Relaxed structures: Pnma NdGaO3(001) on Fm-3m Ba2MgWO6(110)

1 cell of NdGaO3(001) on 1 of Ba2MgWO6(110), with [100] along [1-10]; the film is strained by +4.8% and +3.8% in the plane and −4.2% along its normal. The learned potential PET-MAD placed the film on the substrate, for up to three pairs of terminations. DFT then relaxed up to 6 Å on each side of the interface, with the rest of the substrate held and the rest of the film rigid, and the same atoms of each slab alone.

The interface (14 Ba, 14 Ga, 7 Mg, 14 Nd, 84 O and 7 W atoms), relaxed in r2SCAN+rVV10:
140
Lattice="5.7104 0 0 0 8.0757 0 0 0 51.2" pbc="T T F"
O 1.409 4.038 6.629
O 4.299 4.038 6.629
W 5.709 4.04 7.732
O 5.707 2.029 7.878
Ba 2.855 2.199 7.913
Ba 2.856 5.879 7.916
O 5.709 6.047 7.875
Mg 5.709 0.002 8.205
O 1.367 4.038 9.285
O 4.342 4.039 9.284
O 1.541 8.074 9.354
O 4.168 8.073 9.354
Ba 0.001 2.101 10.726
Mg 2.855 4.038 10.742
Ba 0 5.977 10.727
W 2.856 0.001 10.785
O 2.855 1.92 10.766
O 2.853 6.156 10.769
O 1.49 0 12.123
O 4.22 0 12.123
O 1.365 4.038 12.248
O 4.346 4.038 12.248
Mg 0 0 13.613
Ba 2.855 2.019 13.613
O 0 2.108 13.613
W 0 4.038 13.613
O 0 5.968 13.613
Ba 2.855 6.057 13.613
O 1.365 4.038 14.978
O 4.346 4.038 14.978
O 1.49 0 15.104
O 4.22 0 15.104
W 2.855 0 16.469
O 2.855 1.93 16.469
Ba 0 2.019 16.469
Mg 2.855 4.038 16.469
Ba 0 6.057 16.469
O 2.855 6.146 16.469
O 1.49 0 17.833
O 4.22 0 17.833
O 1.365 4.038 17.959
O 4.346 4.038 17.959
Mg 0 0 19.324
Ba 2.855 2.019 19.324
O 0 2.108 19.324
W 0 4.038 19.324
O 0 5.968 19.324
Ba 2.855 6.057 19.324
O 1.365 4.038 20.689
O 4.346 4.038 20.689
O 1.482 0.019 20.818
O 4.204 0.017 20.8
O 2.843 6.147 22.137
O 2.847 1.931 22.221
Ba 5.7 2.012 22.181
Mg 2.858 4.052 22.196
Ba 0.004 6.064 22.169
W 2.852 8.068 22.178
O 1.489 8.028 23.549
O 4.242 8.025 23.501
O 4.38 4.133 23.669
O 1.361 4.116 23.754
O 5.705 2.112 24.957
Ba 2.78 1.968 25.062
W 5.688 4.014 25.063
Ba 2.896 6.12 25.059
Mg 5.687 8.074 25.08
O 0.019 5.939 25.326
O 4.212 3.852 26.32
O 4.166 0.228 26.382
O 1.218 3.853 26.563
O 1.278 0.175 26.673
O 2.788 6.022 27.624
Nd 5.495 1.846 27.7
Ga 2.898 8.069 27.776
Ga 2.981 4.064 27.895
Nd 0.385 6.113 27.888
O 3.067 2.1 28.174
O 4.638 4.45 28.892
O 4.656 7.766 28.902
O 1.72 4.367 29.35
O 1.764 7.804 29.357
O 0.167 2.026 30.023
Nd 3.254 6.09 30.3
Ga 0.052 4.036 30.416
Ga 0.055 0.013 30.456
Nd 2.563 2.03 30.531
O 5.657 6.082 30.833
O 4.043 0.343 31.469
O 4.048 3.723 31.457
O 1.205 0.352 31.977
O 1.203 3.71 31.966
O 2.79 6.071 32.693
Nd 5.433 2.033 32.943
Ga 2.908 0.014 33.032
Ga 2.908 4.053 33.031
Nd 0.383 6.071 33.123
O 3.026 2.032 33.372
O 4.646 4.286 34.06
O 4.646 7.857 34.062
O 1.792 4.288 34.603
O 1.79 7.856 34.602
O 0.172 2.033 35.293
Nd 3.24 6.071 35.54
Ga 0.054 0.015 35.632
Ga 0.054 4.052 35.631
Nd 2.579 2.033 35.722
O 5.646 6.07 35.971
O 4.027 0.249 36.661
O 4.026 3.819 36.66
O 1.171 0.25 37.203
O 1.171 3.818 37.2
O 2.79 6.071 37.891
Nd 5.433 2.033 38.14
Ga 2.908 0.014 38.23
Ga 2.908 4.053 38.229
Nd 0.383 6.071 38.321
O 3.026 2.032 38.569
O 4.646 4.286 39.258
O 4.646 7.857 39.259
O 1.762 4.326 39.823
O 1.761 7.815 39.822
O 0.194 2.035 40.617
Nd 3.185 6.072 40.792
Ga 0.089 0.021 40.885
Ga 0.087 4.047 40.885
Nd 2.637 2.033 41.017
O 5.684 6.069 41.197
O 4.108 0.209 41.83
O 4.108 3.851 41.831
O 1.261 0.245 42.583
O 1.266 3.818 42.588
O 2.708 6.073 43.281
Ga 3.064 0.004 43.425
Ga 3.062 4.068 43.424
O 3.033 2.026 43.605
Nd 5.432 2.037 43.606
Nd 0.081 6.077 43.608
O 4.628 4.193 44.464
O 4.634 7.949 44.464

The strained slab of Pnma NdGaO3(001) alone (14 Ga, 14 Nd and 42 O atoms), relaxed in r2SCAN+rVV10:
70
Lattice="5.7104 0 0 0 8.0757 0 0 0 30.72" pbc="T T F"
O 1.168 0.186 6.673
O 1.168 3.875 6.673
Nd 5.668 2.031 7.437
O 2.777 6.068 7.439
Nd 0.44 6.068 7.559
Ga 2.751 0.021 7.665
Ga 2.751 4.039 7.665
O 3.167 2.03 7.859
O 4.571 4.349 8.477
O 4.571 7.785 8.479
O 1.735 4.339 9.263
O 1.734 7.796 9.263
O 0.188 2.03 9.734
Nd 3.252 6.068 10.003
Ga 0.015 0.021 10.147
Ga 0.015 4.039 10.147
Nd 2.555 2.03 10.298
O 5.597 6.067 10.513
O 4.048 0.342 11.177
O 4.048 3.717 11.176
O 1.162 0.356 11.742
O 1.162 3.703 11.742
O 2.764 6.068 12.425
Nd 5.407 2.03 12.674
Ga 2.882 0.01 12.764
Ga 2.882 4.05 12.763
Nd 0.357 6.068 12.855
O 3 2.029 13.103
O 4.62 4.283 13.792
O 4.62 7.853 13.793
O 1.766 4.285 14.334
O 1.764 7.852 14.333
O 0.146 2.029 15.024
Nd 3.214 6.068 15.271
Ga 0.028 0.011 15.364
Ga 0.028 4.049 15.362
Nd 2.553 2.03 15.453
O 5.62 6.066 15.702
O 4 0.246 16.392
O 4 3.815 16.392
O 1.145 0.246 16.934
O 1.145 3.814 16.932
O 2.764 6.068 17.622
Nd 5.407 2.03 17.871
Ga 2.882 0.01 17.961
Ga 2.882 4.05 17.96
Nd 0.357 6.068 18.052
O 3 2.029 18.301
O 4.62 4.283 18.989
O 4.62 7.853 18.991
O 1.736 4.323 19.554
O 1.735 7.811 19.553
O 0.168 2.032 20.349
Nd 3.159 6.069 20.523
Ga 0.063 0.018 20.617
Ga 0.061 4.044 20.616
Nd 2.611 2.029 20.748
O 5.658 6.066 20.929
O 4.082 0.205 21.561
O 4.082 3.848 21.563
O 1.235 0.242 22.314
O 1.24 3.815 22.32
O 2.682 6.069 23.012
Ga 3.038 0 23.157
Ga 3.036 4.064 23.155
O 3.007 2.023 23.336
Nd 5.406 2.033 23.338
Nd 0.055 6.074 23.34
O 4.602 4.189 24.196
O 4.608 7.945 24.195
